Relaxed structures: Pnnm NiSb2(110) on Fm-3m Ir(110)

1 cell of NiSb2(110) on 3 of Ir(110), with [001] along [001]; the film is strained by −0.2% and −0.4% in the plane and +0.3% along its normal. The learned potential PET-MAD placed the film on the substrate, for up to three pairs of terminations. DFT then relaxed up to 6 Å on each side of the interface, with the rest of the substrate held and the rest of the film rigid, and the same atoms of each slab alone.

The interface (27 Ir, 6 Ni and 12 Sb atoms), relaxed in r2SCAN+rVV10:
45
Lattice="0 3.8326 0 -8.1302 0 0 0 0 35.84" pbc="T T F"
Ir -8.125 3.831 6.508
Ir -5.415 3.831 6.508
Ir -2.705 3.831 6.508
Ir -6.771 1.916 7.707
Ir -4.061 1.916 7.707
Ir -1.351 1.916 7.707
Ir -8.129 3.832 9.106
Ir -5.418 3.832 9.106
Ir -2.708 3.832 9.106
Ir -6.775 1.916 10.486
Ir -4.065 1.916 10.486
Ir -1.355 1.916 10.486
Ir -5.42 0 11.806
Ir -2.71 0 11.806
Ir 0 0 11.806
Ir -6.769 1.916 13.178
Ir -4.068 1.916 13.173
Ir -1.344 1.916 13.174
Ir -8.108 0 14.546
Ir -2.7 0 14.507
Ir -5.421 0 14.568
Ir -6.762 1.916 15.928
Ir -4.085 1.916 15.869
Ir -1.327 1.916 15.855
Ir -2.693 0 17.107
Ir -0.012 0 17.238
Ir -5.417 3.832 17.259
Sb -3.176 1.916 18.8
Ni -5.568 1.916 19.124
Sb -7.985 1.916 19.199
Ni -1.49 0 19.372
Sb -5.456 3.832 20.744
Sb -2.634 3.832 21.561
Sb -8.069 1.916 22.48
Ni -6.502 0 23.088
Ni -2.425 1.916 23.167
Sb -4.907 1.916 23.689
Sb -2.209 3.832 24.814
Sb -7.573 3.832 25.449
Sb -4.822 1.915 26.646
Ni -7.309 1.916 27.049
Ni -3.222 3.83 27.07
Sb -1.67 1.912 27.867
Sb -7.108 0.001 28.754
Sb -4.201 3.823 29.372

The strained slab of Pnnm NiSb2(110) alone (6 Ni and 12 Sb atoms), relaxed in r2SCAN+rVV10:
18
Lattice="0 3.8326 0 -8.1302 0 0 0 0 24" pbc="T T F"
Sb -3.045 1.914 6.704
Ni -5.461 1.914 7.297
Ni -1.49 3.83 7.282
Sb -7.982 1.914 7.495
Sb -5.4 3.83 8.782
Sb -2.605 3.831 9.467
Sb -7.992 1.915 10.44
Ni -2.335 1.915 11.132
Ni -6.412 3.831 11.091
Sb -4.806 1.915 11.674
Sb -2.108 3.831 12.799
Sb -7.472 3.831 13.435
Sb -4.721 1.914 14.632
Ni -7.209 1.916 15.034
Ni -3.122 3.83 15.055
Sb -1.569 1.911 15.853
Sb -7.007 0 16.74
Sb -4.101 3.822 17.358

The interface (27 Ir, 6 Ni and 12 Sb atoms), relaxed in r2SCAN+rVV10:
45
Lattice="0 3.8326 0 -8.1302 0 0 0 0 35.84" pbc="T T F"
Ir -8.125 3.831 6.59
Ir -5.415 3.831 6.59
Ir -2.705 3.831 6.59
Ir -6.771 1.916 7.788
Ir -4.061 1.916 7.788
Ir -1.351 1.916 7.788
Ir -8.129 3.832 9.187
Ir -5.418 3.832 9.187
Ir -2.708 3.832 9.187
Ir -6.775 1.916 10.567
Ir -4.065 1.916 10.567
Ir -1.355 1.916 10.567
Ir -5.42 0 11.887
Ir -2.71 0 11.887
Ir 0 0 11.887
Ir -6.777 1.916 13.246
Ir -1.355 1.916 13.233
Ir -4.069 1.916 13.258
Ir -5.425 0 14.616
Ir -8.127 3.832 14.63
Ir -2.716 3.832 14.618
Ir -6.758 1.916 15.946
Ir -1.364 1.916 15.909
Ir -4.081 1.916 15.964
Ir -2.758 3.832 17.335
Ir -5.388 0 17.364
Ir -8.124 3.832 17.402
Sb -1.469 1.916 18.646
Sb -6.543 1.915 18.86
Sb -3.851 3.83 19.896
Ni -6.327 3.825 20.845
Ni -2.287 1.913 20.923
Sb -0.675 3.829 21.465
Sb -6.073 1.909 22.518
Sb -3.282 1.915 23.191
Sb -0.531 3.821 24.299
Ni -3.01 0.001 24.849
Ni -7.054 1.906 24.876
Sb -5.466 3.824 25.572
Sb -2.749 1.915 26.519
Sb -8.109 1.909 27.177
Sb -5.445 3.824 28.478
Ni -3.783 1.907 28.746
Ni -7.964 3.826 28.665
Sb -2.234 3.825 29.341

The strained slab of Pnnm NiSb2(110) alone (6 Ni and 12 Sb atoms), relaxed in r2SCAN+rVV10:
18
Lattice="0 3.8326 0 -8.1302 0 0 0 0 24" pbc="T T F"
Sb -1.214 1.911 6.671
Sb -6.389 1.908 7.305
Sb -3.758 3.826 8.133
Ni -2.231 1.909 8.949
Ni -6.26 3.824 8.989
Sb -0.639 3.825 9.3
Sb -6.085 1.908 10.589
Sb -3.288 1.913 11.178
Sb -0.585 3.818 12.318
Ni -7.108 1.904 12.896
Ni -3.063 3.832 12.869
Sb -5.519 3.822 13.591
Sb -2.802 1.913 14.538
Sb -0.033 1.907 15.196
Sb -5.498 3.822 16.497
Ni -8.018 3.824 16.684
Ni -3.836 1.904 16.766
Sb -2.288 3.822 17.361

The interface (27 Ir, 6 Ni and 12 Sb atoms), relaxed in r2SCAN+rVV10:
45
Lattice="0 3.8326 0 -8.1302 0 0 0 0 38.4" pbc="T T F"
Ir -8.125 3.831 7.645
Ir -5.415 3.831 7.645
Ir -2.705 3.831 7.645
Ir -6.771 1.916 8.844
Ir -4.061 1.916 8.844
Ir -1.351 1.916 8.844
Ir -8.129 3.832 10.243
Ir -5.418 3.832 10.243
Ir -2.708 3.832 10.243
Ir -6.775 1.916 11.623
Ir -4.065 1.916 11.623
Ir -1.355 1.916 11.623
Ir -5.42 0 12.943
Ir -2.71 0 12.943
Ir 0 0 12.943
Ir -6.775 1.916 14.314
Ir -4.061 1.916 14.286
Ir -1.354 1.916 14.311
Ir -5.421 0 15.673
Ir -2.699 0 15.701
Ir 0 0.001 15.657
Ir -6.797 1.917 17.046
Ir -4.057 1.916 16.964
Ir -1.331 1.917 17.035
Ir -8.092 0 18.349
Ir -5.475 0.001 18.346
Ir -2.689 0.001 18.416
Sb -4.144 1.919 19.676
Sb -1.147 0.006 20.636
Ni -7.766 1.923 21.198
Ni -3.607 0.005 21.295
Sb -6.149 0.006 21.589
Sb -3.38 1.922 22.951
Sb -0.595 1.923 23.518
Sb -6.026 0.007 24.57
Ni -0.368 0.007 25.198
Ni -4.433 1.923 25.196
Sb -2.84 0.006 25.856
Sb -0.139 1.923 26.869
Sb -5.503 1.924 27.489
Sb -2.831 0.004 28.777
Ni -5.327 0.008 29.097
Ni -1.21 1.919 29.071
Sb -7.783 0.003 29.946
Sb -5.516 1.927 30.775

The strained slab of Pnnm NiSb2(110) alone (6 Ni and 12 Sb atoms), relaxed in r2SCAN+rVV10:
18
Lattice="0 3.8326 0 -8.1302 0 0 0 0 25.6" pbc="T T F"
Sb -3.226 1.928 7.283
Sb -0.918 0.011 8.065
Ni -3.422 0.011 8.917
Ni -7.512 1.928 8.931
Sb -5.902 0.011 9.161
Sb -3.35 1.928 10.53
Sb -0.547 1.93 11.071
Sb -5.992 0.013 12.127
Ni -0.339 0.013 12.792
Ni -4.404 1.929 12.79
Sb -2.811 0.012 13.45
Sb -0.11 1.929 14.463
Sb -5.474 1.93 15.082
Sb -2.802 0.011 16.371
Ni -5.297 0.015 16.691
Ni -1.181 1.925 16.665
Sb -7.754 0.009 17.54
Sb -5.487 1.933 18.369
